Relaxed point defects in Nb3B2 (P4/mbm)

Each is one defect in a periodic cell, named by the atoms that it adds and removes. Nearby atoms may have rearranged, and its site needn't be the most stable one. Unless it was free, the lattice is the bulk crystal's, which may come from another functional.

Zr in place of one Nb atom (B24Nb35Zr), relaxed in r2SCAN:
60
Lattice="-6.2058 -6.2058 -3.2963 -12.4117 0 -6.5926 0 0 -9.8889" pbc="T T T"
Nb -16.619 -5.102 -18.129
B -14.865 -5.555 -16.482
Nb -15.504 -3.107 -16.464
B -13.061 -2.449 -16.482
Nb -16.621 -5.103 -14.829
Nb -10.414 -5.091 -14.833
Nb -13.517 -4.212 -14.833
Nb -11.305 -1.995 -14.834
Nb -12.415 -6.196 -13.168
B -14.862 -5.553 -13.186
B -8.652 -5.549 -13.184
B -11.758 -3.752 -13.186
Nb -15.513 -3.103 -13.185
Nb -9.311 -3.103 -13.186
B -13.063 -2.451 -13.186
B -6.877 -2.462 -13.209
B -9.964 -0.655 -13.185
Nb -12.412 -0.002 -13.183
Nb -16.621 -5.101 -11.539
Nb -10.414 -5.094 -11.532
Nb -13.518 -4.21 -11.537
Nb -7.322 -4.219 -11.536
Nb -11.304 -1.996 -11.538
Zr -5.092 -1.988 -11.537
Nb -8.205 -1.104 -11.538
Nb -12.412 -6.204 -9.889
B -14.862 -5.554 -9.889
B -8.656 -5.553 -9.888
B -11.76 -3.755 -9.889
B -5.565 -3.774 -9.865
Nb -15.505 -3.107 -9.907
Nb -9.311 -3.103 -9.887
B -6.876 -2.463 -9.865
B -13.06 -2.449 -9.888
B -9.962 -0.653 -9.887
B -3.738 -0.635 -9.864
Nb -12.409 -0.002 -9.89
Nb -10.414 -5.092 -8.244
Nb -13.52 -4.209 -8.24
Nb -7.315 -4.212 -8.234
Nb -11.304 -1.996 -8.242
Nb -5.099 -1.996 -8.232
Nb -8.205 -1.107 -8.239
Nb -1.99 -1.106 -8.237
Nb -12.417 -6.195 -6.611
B -8.652 -5.549 -6.596
B -11.759 -3.752 -6.592
B -5.556 -3.759 -6.593
Nb -9.311 -3.1 -6.593
B -6.862 -2.453 -6.592
B -9.962 -0.654 -6.594
B -3.754 -0.651 -6.592
Nb -12.411 -0.003 -6.594
Nb -5.1 -1.995 -4.954
Nb -7.317 -4.214 -4.95
Nb -8.207 -1.107 -4.948
Nb -1.99 -1.105 -4.949
B -5.566 -3.774 -3.32
B -3.739 -0.635 -3.322
Nb -1.987 -1.107 -1.649
